Relaxed crystal structures

Ni2F5 (C2/c), relaxed in r2SCAN+U:
{"group": "C2/c", "cell": {"a": 7.207, "b": 7.274, "c": 7.004, "beta": 119.32}, "sites": [["Ni", "4a", 0, 0, 0], ["Ni", "4b", 0, 0.5, 0], ["F", "4e", 0, 0.0892, 0.25], ["F", "8f", 0.3059, -0.0312, 0.1567], ["F", "8f", 0.0334, 0.2448, -0.0507]]}

Ni3F10 (P-1), relaxed in r2SCAN+U:
{"group": "P-1", "cell": {"a": 4.806, "b": 5.052, "c": 7.144, "alpha": 67.26, "beta": 72.02, "gamma": 91.14}, "sites": [["Ni", "1b", 0, 0, 0.5], ["Ni", "1h", 0.5, 0.5, 0.5], ["Ni", "1a", 0, 0, 0], ["F", "2i", 0.7681, 0.6484, 0.5893], ["F", "2i", 0.0059, 0.127, 0.2007], ["F", "2i", 0.7775, 0.6605, 0.1999], ["F", "2i", 0.3138, 0.8359, 1.0177], ["F", "2i", 0.3421, 0.8407, 0.4364]]}

CaNiF5 (P-1), relaxed in r2SCAN+U:
{"group": "P-1", "cell": {"a": 5.414, "b": 5.408, "c": 7.704, "alpha": 111.02, "beta": 111.1, "gamma": 70.05}, "sites": [["Ni", "1a", 0, 0, 0], ["Ni", "1b", 0, 0, 0.5], ["Ca", "2i", 0.4506, 0.5492, 0.2502], ["F", "2i", 0.0849, 0.9302, 0.2543], ["F", "2i", 0.2929, 0.7066, 0.9665], ["F", "2i", 0.2717, 0.6846, 0.522], ["F", "2i", 0.2197, 0.227, 0.1061], ["F", "2i", 0.7493, 0.8075, 0.3767]]}

Li3Ni2F9 (P1), relaxed in r2SCAN+U:
{"group": "P1", "cell": {"a": 4.846, "b": 5.018, "c": 6.736, "alpha": 82.23, "beta": 104.68, "gamma": 119.49}, "sites": [["Ni", "1a", 0, 0, 0], ["Ni", "1a", 0.2172, 0.6698, 0.674], ["Li", "1a", 0.5236, 0.3018, 0.6517], ["Li", "1a", 0.4662, 0.6826, 0.3254], ["Li", "1a", 0.7708, 0.3088, 0.323], ["F", "1a", 0.2389, -0.0079, 0.8329], ["F", "1a", 0.9459, 0.3041, 0.8425], ["F", "1a", 0.6348, 0.7043, 0.8459], ["F", "1a", 0.7581, 0.0015, 0.1595], ["F", "1a", 0.0556, 0.7036, 0.1497], ["F", "1a", 0.3575, 0.2905, 0.149], ["F", "1a", 0.4848, -0.0124, 0.503], ["F", "1a", 0.1901, 0.3823, 0.4983], ["F", "1a", 0.8058, 0.6053, 0.5006]]}

Na3NiF6 (P-1), relaxed in r2SCAN+U:
{"group": "P-1", "cell": {"a": 5.303, "b": 5.518, "c": 5.624, "alpha": 118.62, "beta": 91.21, "gamma": 117.97}, "sites": [["Na", "1a", 0, 0, 0], ["Na", "2i", 0.2393, 0.4666, 0.7516], ["Ni", "1f", 0.5, 0, 0.5], ["F", "2i", 0.2111, 0.0206, 0.3549], ["F", "2i", 0.2765, 0.873, 0.7108], ["F", "2i", 0.3056, 0.5305, 0.1835]]}

Ni2F5 (P-1), relaxed in r2SCAN+U:
{"group": "P-1", "cell": {"a": 5.782, "b": 6.415, "c": 6.327, "alpha": 74.78, "beta": 97.46, "gamma": 61.87}, "sites": [["Ni", "1a", 0, 0, 0], ["Ni", "2i", 0.2709, 0.4666, -0.0114], ["Ni", "1h", 0.5, 0.5, 0.5], ["F", "2i", 0.3256, 0.7617, 0.9325], ["F", "2i", 0.8955, 0.7433, 0.975], ["F", "2i", 0.226, 0.8187, 0.3285], ["F", "2i", 0.36, 0.3838, 0.3261], ["F", "2i", 0.7235, 0.5158, 0.3307]]}

CuNiF5 (P-1), relaxed in r2SCAN+U:
{"group": "P-1", "cell": {"a": 5.945, "b": 6.338, "c": 6.22, "alpha": 75.77, "beta": 98.54, "gamma": 61.58}, "sites": [["Ni", "1a", 0, 0, 0], ["Cu", "2i", 0.283, 0.4449, 0.9953], ["Ni", "1h", 0.5, 0.5, 0.5], ["F", "2i", 0.3208, 0.7544, 0.9357], ["F", "2i", 0.9069, 0.7348, 0.9776], ["F", "2i", 0.216, 0.8205, 0.3289], ["F", "2i", 0.3638, 0.3698, 0.3196], ["F", "2i", 0.7348, 0.527, 0.3078]]}

MgNiF5 (P-1), relaxed in r2SCAN+U:
{"group": "P-1", "cell": {"a": 5.862, "b": 6.318, "c": 6.361, "alpha": 75.08, "beta": 97.76, "gamma": 61.34}, "sites": [["Ni", "1a", 0, 0, 0], ["Mg", "2i", 0.2782, 0.4505, 0.9879], ["Ni", "1h", 0.5, 0.5, 0.5], ["F", "2i", 0.3223, 0.7534, 0.9357], ["F", "2i", 0.9063, 0.7341, 0.986], ["F", "2i", 0.2152, 0.8207, 0.3303], ["F", "2i", 0.377, 0.373, 0.328], ["F", "2i", 0.7071, 0.5331, 0.3277]]}

CaNiF5 (C2/m), relaxed in r2SCAN+U:
{"group": "C2/m", "cell": {"a": 6.729, "b": 10.945, "c": 6.513, "beta": 114}, "sites": [["Ni", "2a", 0, 0, 0], ["Ni", "2d", 0.5, 0, 0.5], ["Ca", "4g", 0, 0.3035, 0], ["F", "8j", 0.1596, 0.1351, 0.9296], ["F", "4i", 0.2151, 0, 0.3199], ["F", "8j", 0.5507, 0.1147, 0.3349]]}
